Relaxed surfaces of In6ReO12 (R-3)

Miller indices refer to the conventional cell with roughly a = 9.7 Å, c = 9.1 Å. A slab's termination, or an adsorbate's site, needn't be the most stable one. Unless it was free, the lattice is the bulk crystal's, which may come from another functional.

A (0001) slab (18 In, 36 O and 3 Re atoms, net moment 2.2 μB), relaxed in RPBE:
57
Lattice="9.7403 0 0 4.8701 8.4353 0 0 0 22.7338" pbc="T T F"
O 10.481 1.396 7.175
O 5.708 7.096 7.175
O 13.031 8.379 7.175
O 8.588 3.998 7.679
O 11.724 5.439 7.679
O 8.909 7.434 7.679
Re 0 0 8.011
In 10.593 3.596 8.175
In 7.558 5.899 8.175
In 11.07 7.376 8.175
In 3.523 0.913 8.544
O 5.761 1.032 8.477
In 7.188 2.595 8.544
O 2.883 2.93 8.477
O 5.966 4.473 8.477
In 3.899 4.928 8.544
O 8.988 1.457 9.308
O 13.725 7.055 9.308
O 6.508 8.359 9.308
O 10.546 4.093 10.34
O 8.012 5.691 10.34
O 10.663 7.086 10.34
O 3.72 1.203 10.75
O 6.839 2.62 10.75
O 4.052 4.612 10.75
In 5.718 0.73 11.332
In 2.643 3.118 11.332
In 6.249 4.587 11.332
In 8.892 2.082 11.402
Re 9.74 5.624 11.367
In 13.231 6.66 11.402
In 7.097 8.129 11.402
O 7.772 0.192 11.984
O 1.15 1.609 11.984
O 5.688 6.635 11.984
O 8.818 4.161 12.393
O 11.468 5.556 12.393
O 8.935 7.154 12.393
O 5.623 1.355 13.426
O 3.232 2.888 13.426
O 5.755 4.192 13.426
In 7.422 0.217 14.19
In 1.347 1.899 14.19
In 5.841 6.32 14.19
O 8.849 1.78 14.257
O 13.514 6.774 14.257
O 6.857 8.317 14.257
In 8.411 3.871 14.559
In 11.923 5.348 14.559
In 8.887 7.651 14.559
Re 4.87 2.812 14.722
O 10.572 3.813 15.055
O 7.757 5.808 15.055
O 10.892 7.249 15.055
O 4.129 1.416 15.558
O 6.449 2.868 15.558
O 4.032 4.151 15.558

A (0001) slab with H added as an adsorbate (1 H, 18 In, 36 O and 3 Re atoms, net moment 2.6 μB), relaxed in RPBE with the first 35 atoms held:
58
Lattice="9.7403 0 0 4.8701 8.4353 0 0 0 22.7338" pbc="T T F"
O 10.481 1.396 5.925
O 5.708 7.096 5.925
O 13.031 8.379 5.925
O 8.588 3.998 6.429
O 11.724 5.439 6.429
O 8.909 7.434 6.429
Re 0 0 6.761
In 10.593 3.596 6.925
In 7.558 5.899 6.925
In 11.07 7.376 6.925
O 5.761 1.032 7.227
O 2.883 2.93 7.227
O 5.966 4.473 7.227
In 3.523 0.913 7.294
In 7.188 2.595 7.294
In 3.899 4.928 7.294
O 8.988 1.457 8.058
O 13.725 7.055 8.058
O 6.508 8.359 8.058
O 10.546 4.093 9.09
O 8.012 5.691 9.09
O 10.663 7.086 9.09
O 3.72 1.203 9.5
O 6.839 2.62 9.5
O 4.052 4.612 9.5
In 5.718 0.73 10.082
In 2.643 3.118 10.082
In 6.249 4.587 10.082
Re 9.74 5.624 10.117
In 8.892 2.082 10.152
In 13.231 6.66 10.152
In 7.097 8.129 10.152
O 7.772 0.192 10.734
O 1.15 1.609 10.734
O 5.688 6.635 10.734
O 8.741 4.13 11.171
O 11.487 5.537 11.153
O 8.883 7.128 11.169
O 5.544 1.168 12.228
O 3.281 2.901 12.236
O 5.7 4.225 12.198
In 5.808 6.4 12.915
In 7.434 0.193 12.956
In 1.365 1.875 12.966
O 13.481 6.769 13.013
O 8.91 1.678 13.091
O 6.926 8.295 13.083
In 9.066 8.026 13.16
In 8.427 3.746 13.287
In 11.831 5.401 13.316
Re 4.821 2.97 13.533
O 10.563 3.799 13.82
O 10.882 7.264 13.903
O 7.745 5.717 13.99
O 6.478 2.896 14.258
O 4.129 1.555 14.401
O 4.065 4.277 14.442
H 7.636 5.701 14.96

A (0001) slab (18 In, 36 O and 3 Re atoms, net moment 2.4 μB), relaxed in RPBE with the first 35 atoms held:
57
Lattice="9.7403 0 0 4.8701 8.4353 0 0 0 22.7338" pbc="T T F"
O 10.481 1.396 5.925
O 5.708 7.096 5.925
O 13.031 8.379 5.925
O 8.588 3.998 6.429
O 11.724 5.439 6.429
O 8.909 7.434 6.429
Re 0 0 6.761
In 10.593 3.596 6.925
In 7.558 5.899 6.925
In 11.07 7.376 6.925
O 5.761 1.032 7.227
O 2.883 2.93 7.227
O 5.966 4.473 7.227
In 3.523 0.913 7.294
In 7.188 2.595 7.294
In 3.899 4.928 7.294
O 8.988 1.457 8.058
O 13.725 7.055 8.058
O 6.508 8.359 8.058
O 10.546 4.093 9.09
O 8.012 5.691 9.09
O 10.663 7.086 9.09
O 3.72 1.203 9.5
O 6.839 2.62 9.5
O 4.052 4.612 9.5
In 5.718 0.73 10.082
In 2.643 3.118 10.082
In 6.249 4.587 10.082
Re 9.74 5.624 10.117
In 8.892 2.082 10.152
In 13.231 6.66 10.152
In 7.097 8.129 10.152
O 7.772 0.192 10.734
O 1.15 1.609 10.734
O 5.688 6.635 10.734
O 8.789 4.149 11.143
O 11.485 5.553 11.145
O 8.924 7.154 11.138
O 5.59 1.282 12.189
O 3.225 2.891 12.186
O 5.686 4.175 12.161
In 7.414 0.225 12.94
In 1.34 1.902 12.942
In 5.851 6.346 12.94
O 8.853 1.779 13.022
O 13.526 6.786 13.013
O 6.87 8.332 13.001
In 8.426 3.879 13.309
In 11.922 5.363 13.307
In 8.918 7.703 13.277
Re 4.848 2.857 13.475
O 10.576 3.819 13.807
O 7.761 5.823 13.772
O 10.901 7.244 13.824
O 4.127 1.448 14.311
O 6.448 2.889 14.279
O 4.017 4.178 14.34
